Relaxed surfaces of GaTa3Ir4 (C2/m)

Miller indices refer to the conventional cell with roughly a = 9.4 Å, b = 5.7 Å, c = 9.4 Å, beta = 106.3°. A slab's termination, or an adsorbate's site, needn't be the most stable one. Unless it was free, the lattice is the bulk crystal's, which may come from another functional.

A (001) slab with H added as an adsorbate (Ga2HIr8Ta6), relaxed in RPBE with the first 8 atoms held:
17
Lattice="5.6163 0 0 2.6062 4.975 0 0 0 21.9297" pbc="T T F"
Ga 0.201 0.121 6.036
Ta 4.317 2.612 6.265
Ir 3.007 0.116 6.357
Ir 1.499 2.61 6.357
Ir 5.171 1.432 8.459
Ir 3.668 3.916 8.459
Ta 2.299 1.391 8.601
Ta 6.496 3.93 8.55
Ta 3.945 2.389 10.798
Ta 7.986 4.855 10.877
Ir 6.717 2.378 10.978
Ir 5.175 4.842 10.963
Ir 4.905 1.231 13.076
Ir 3.45 3.717 13.113
Ta 1.999 1.202 13.155
Ga 6.173 3.795 13.301
H 2.912 2.677 14.382

A (001) slab with H added as an adsorbate (Ga2HIr8Ta6), relaxed in RPBE with the first 8 atoms held:
17
Lattice="5.6163 0 0 2.6062 4.975 0 0 0 21.9297" pbc="T T F"
Ga 0.201 0.121 6.036
Ta 4.317 2.612 6.265
Ir 3.007 0.116 6.357
Ir 1.499 2.61 6.357
Ir 5.171 1.432 8.459
Ir 3.668 3.916 8.459
Ta 2.299 1.391 8.601
Ta 6.496 3.93 8.55
Ta 3.928 2.377 10.849
Ta 7.988 4.833 10.856
Ir 6.665 2.341 10.954
Ir 5.166 4.817 10.954
Ir 4.285 0.874 13.115
Ta 1.615 0.977 13.142
Ir 2.763 3.39 13.115
Ga 5.515 3.337 13.352
H 0.01 0.006 14.133

A (001) slab with H added as an adsorbate (Ga2HIr8Ta6), relaxed in RPBE with the first 8 atoms held:
17
Lattice="5.6163 0 0 2.6062 4.975 0 0 0 21.9297" pbc="T T F"
Ga 0.201 0.121 6.036
Ta 4.317 2.612 6.265
Ir 3.007 0.116 6.357
Ir 1.499 2.61 6.357
Ir 5.171 1.432 8.459
Ir 3.668 3.916 8.459
Ta 2.299 1.391 8.601
Ta 6.496 3.93 8.55
Ta 3.945 2.387 10.8
Ta 7.994 4.837 10.873
Ir 6.701 2.362 10.972
Ir 5.202 4.839 10.972
Ta 1.935 1.171 13.15
Ir 4.878 1.273 13.107
Ir 3.391 3.73 13.107
Ga 6.237 3.774 13.334
H 3.517 2.128 14.137
